Relaxed surfaces of BaIn6Sn (P4/mmm)

Miller indices refer to the conventional cell with roughly a = 5.4 Å, c = 8.5 Å. A slab's termination, or an adsorbate's site, needn't be the most stable one. Unless it was free, the lattice is the bulk crystal's, which may come from another functional.

A (100) slab (2 Ba, 12 In and 2 Sn atoms), relaxed in RPBE with the first 8 atoms held:
16
Lattice="5.5108 0 0 0 8.6705 0 0 0 24.0662" pbc="T T F"
In 2.755 1.448 10.655
In 0 2.77 10.655
In 0 5.9 10.655
In 2.755 7.223 10.655
Ba 0 0 13.411
In 2.755 2.77 13.411
Sn 0 4.335 13.411
In 2.755 5.9 13.411
In 2.755 2.647 7.732
In 2.755 6.024 7.732
Sn 0 4.335 7.947
Ba 0 0 8.273
In 2.755 1.468 16.148
In 2.755 7.202 16.148
In 0 2.804 16.297
In 0 5.867 16.297

A (100) slab (2 Ba, 12 In and 2 Sn atoms), relaxed in RPBE with the first 8 atoms held:
16
Lattice="5.5108 0 0 0 8.6705 0 0 0 24.0662" pbc="T T F"
In 2.755 2.647 6.482
In 2.755 6.024 6.482
Sn 0 4.335 6.697
Ba 0 0 7.023
In 2.755 1.448 9.405
In 0 2.77 9.405
In 0 5.9 9.405
In 2.755 7.223 9.405
Ba 0 0 12.018
In 2.755 2.756 12.141
Sn 0 4.335 12.132
In 2.755 5.914 12.141
In 2.755 1.464 14.868
In 2.755 7.206 14.868
In 0 2.801 15.009
In 0 5.869 15.009

A (100) slab with N added as an adsorbate (2 Ba, 12 In, 1 N and 2 Sn atoms), relaxed in RPBE with the first 8 atoms held:
17
Lattice="5.5108 0 0 0 8.6705 0 0 0 24.0662" pbc="T T F"
In 0 2.804 6.519
In 0 5.867 6.519
In 2.755 1.468 6.668
In 2.755 7.202 6.668
Ba 0 0 9.405
In 2.755 2.77 9.405
Sn 0 4.335 9.405
In 2.755 5.9 9.405
In 5.413 2.791 12.124
In 5.413 5.879 12.124
In 2.664 1.465 12.182
In 2.664 7.206 12.182
Ba 5.418 0 14.494
Sn 5.304 4.335 14.881
In 2.341 2.497 15.34
In 2.341 6.174 15.34
N 3.389 4.335 15.659

A (100) slab with N added as an adsorbate (2 Ba, 12 In, 1 N and 2 Sn atoms), relaxed in RPBE with the first 8 atoms held:
17
Lattice="5.5108 0 0 0 8.6705 0 0 0 24.0662" pbc="T T F"
In 0 2.804 6.519
In 0 5.867 6.519
In 2.755 1.468 6.668
In 2.755 7.202 6.668
Ba 0 0 9.405
In 2.755 2.77 9.405
Sn 0 4.335 9.405
In 2.755 5.9 9.405
In 2.706 1.348 12.149
In 5.503 2.901 12.109
In 3.082 7.077 12.106
In 0.337 5.99 12.634
In 2.829 3.921 13.834
Ba 5.354 0.213 14.754
N 0.364 6.447 14.939
Sn 0.035 4.43 15.437
In 2.591 6.636 15.474

A (100) slab with N added as an adsorbate (2 Ba, 12 In, 1 N and 2 Sn atoms), relaxed in RPBE with the first 8 atoms held:
17
Lattice="5.5108 0 0 0 8.6705 0 0 0 24.0662" pbc="T T F"
In 0 2.804 6.519
In 0 5.867 6.519
In 2.755 1.468 6.668
In 2.755 7.202 6.668
Ba 0 0 9.405
In 2.755 2.77 9.405
Sn 0 4.335 9.405
In 2.755 5.9 9.405
In 0.412 2.803 11.98
In 4.801 5.924 12.013
In 2.07 7.031 12.128
In 3.212 1.129 12.265
N 3.132 1.172 14.493
Sn 0.445 4.726 14.566
Ba 0.502 0.451 14.729
In 3.231 3.239 14.877
In 3.224 6.391 15.165

A (100) slab (2 Ba, 12 In and 2 Sn atoms), relaxed in RPBE with the first 8 atoms held:
16
Lattice="5.5108 0 0 0 8.6705 0 0 0 24.0662" pbc="T T F"
In 0 2.804 6.519
In 0 5.867 6.519
In 2.755 1.468 6.668
In 2.755 7.202 6.668
Ba 0 0 9.405
In 2.755 2.77 9.405
Sn 0 4.335 9.405
In 2.755 5.9 9.405
In 2.752 1.44 12.117
In 5.501 2.758 12.11
In 5.501 5.912 12.11
In 2.752 7.23 12.117
Ba 0.016 0 14.5
Sn 0 4.335 14.804
In 2.752 2.624 15.055
In 2.752 6.046 15.055

A (100) slab with H added as an adsorbate (2 Ba, 1 H, 12 In and 2 Sn atoms), relaxed in RPBE with the first 8 atoms held:
17
Lattice="5.5108 0 0 0 8.6705 0 0 0 24.0662" pbc="T T F"
In 0 2.804 6.519
In 0 5.867 6.519
In 2.755 1.468 6.668
In 2.755 7.202 6.668
Ba 0 0 9.405
In 2.755 2.77 9.405
Sn 0 4.335 9.405
In 2.755 5.9 9.405
In 2.704 7.338 12.001
In 0.123 2.768 12.126
In 5.485 5.935 12.12
In 2.871 1.528 12.155
In 2.943 5.702 14.502
Ba 5.407 8.659 14.549
Sn 0.145 4.214 14.852
In 2.828 2.606 15.138
H 3.313 7.2 15.623

A (100) slab with H added as an adsorbate (2 Ba, 1 H, 12 In and 2 Sn atoms), relaxed in RPBE with the first 8 atoms held:
17
Lattice="5.5108 0 0 0 8.6705 0 0 0 24.0662" pbc="T T F"
In 2.755 2.647 6.482
In 2.755 6.024 6.482
Sn 0 4.335 6.697
Ba 0 0 7.023
In 2.755 1.448 9.405
In 0 2.77 9.405
In 0 5.9 9.405
In 2.755 7.223 9.405
Ba 5.483 0.033 11.96
In 2.722 2.797 12.087
Sn 5.509 4.316 12.137
In 2.753 5.902 12.143
In 2.822 1.363 14.774
In 5.405 6.075 14.864
In 2.632 7.169 14.901
In 5.088 3.171 15.211
H 1.34 2.313 15.56

A (100) slab (3 Ba, 18 In and 3 Sn atoms), relaxed in r2SCAN with the first 8 atoms held:
24
Lattice="5.3629 0 0 0 8.4232 0 0 0 29.2074" pbc="T T F"
Ba 0 0 13.263
In 2.681 2.701 13.263
Sn 0 4.212 13.263
In 2.681 5.723 13.263
In 2.681 1.419 15.944
In 0 2.701 15.944
In 0 5.723 15.944
In 2.681 7.005 15.944
Sn 0 4.212 7.822
In 2.681 2.627 7.857
In 2.681 5.796 7.857
Ba 0 0 8.205
In 0 2.716 10.515
In 0 5.707 10.515
In 2.681 1.408 10.662
In 2.681 7.015 10.662
Ba 0 0 18.533
In 2.681 2.704 18.586
In 2.681 5.719 18.586
Sn 0 4.212 18.676
In 2.681 1.429 21.221
In 2.681 6.995 21.221
In 0 2.717 21.434
In 0 5.706 21.434

A (102) slab (4 Ba, 24 In and 4 Sn atoms), relaxed in r2SCAN:
32
Lattice="5.3629 0 0 0 13.638 0 0 0 28.1137" pbc="T T F"
In 2.681 11.755 8.21
In 2.681 1.054 8.714
Sn 0 2.529 8.713
In 0 5.438 8.651
In 2.681 6.402 9.438
Ba 0 9.217 9.374
In 0 12.944 9.376
In 2.681 3.587 10.321
In 2.681 11.056 11.202
In 0 1.5 11.633
In 2.681 8.059 11.828
Sn 0 12.039 12.386
Ba 0 5.159 12.641
In 2.681 2.199 12.924
In 0 8.943 12.906
In 2.681 12.937 13.563
In 2.681 6.888 14.551
In 2.681 3.988 15.19
In 0 10.882 15.208
Ba 0 1.028 15.473
Sn 0 7.786 15.728
In 2.681 11.766 16.286
In 0 4.687 16.481
In 2.681 8.769 16.912
In 2.681 2.6 17.792
In 0 6.881 18.738
Ba 0 10.608 18.74
In 2.681 13.423 18.676
Sn 0 3.658 19.401
In 2.681 5.133 19.4
In 0 0.749 19.463
In 2.681 8.07 19.903

A (101) slab (3 Ba, 18 In and 3 Sn atoms), relaxed in r2SCAN with the first 8 atoms held:
24
Lattice="5.3629 0 0 0 9.9856 0 0 0 28.56" pbc="T T F"
In 0 0.507 12.424
In 2.681 1.588 13.112
In 2.681 6.503 13.063
Sn 0 7.778 13.874
In 2.681 3.982 14.636
In 2.681 9.052 14.686
In 0 5.063 15.325
Ba 0 1.345 16.136
In 0 3.304 7.843
In 2.681 4.325 8.288
Sn 0 0.725 9.231
In 2.681 9.334 9.404
In 2.681 6.529 10.105
In 2.681 2.176 10.27
In 0 7.858 10.706
Ba 0 4.223 11.772
In 0 7.572 16.913
In 2.681 3.838 17.603
In 2.681 8.835 17.593
Sn 0 5.077 18.797
In 2.681 1.31 19.152
In 2.681 6.348 19.38
In 0 2.396 19.862
Ba 0 8.73 20.115

A (111) slab (3 Ba, 18 In and 3 Sn atoms), relaxed in r2SCAN with the first 8 atoms held:
24
Lattice="7.5844 0 0 3.7922 9.2375 0 0 0 25.0651" pbc="T T F"
Sn 3.792 2.284 11.358
In 1.896 0.127 12.467
In 5.688 0.127 12.467
In 7.584 4.83 12.504
Ba 3.792 6.124 13.087
In 1.896 2.883 13.707
In 5.688 2.883 13.707
In 7.584 7.418 13.669
Sn 7.584 3.495 7.857
In 2.088 1.471 8.82
In 5.496 1.471 8.82
In 3.792 6.18 9.443
Ba 7.584 7.588 9.855
In 5.849 4.264 10.143
In 9.32 4.264 10.143
In 3.792 8.92 10.079
Sn 7.584 0.439 14.711
In 3.792 3.462 16.14
Ba 7.584 4.824 16.253
In 6.017 8.12 16.287
In 9.151 8.12 16.287
In 3.792 6.265 16.764
In 1.579 1.65 17.031
In 6.005 1.65 17.031
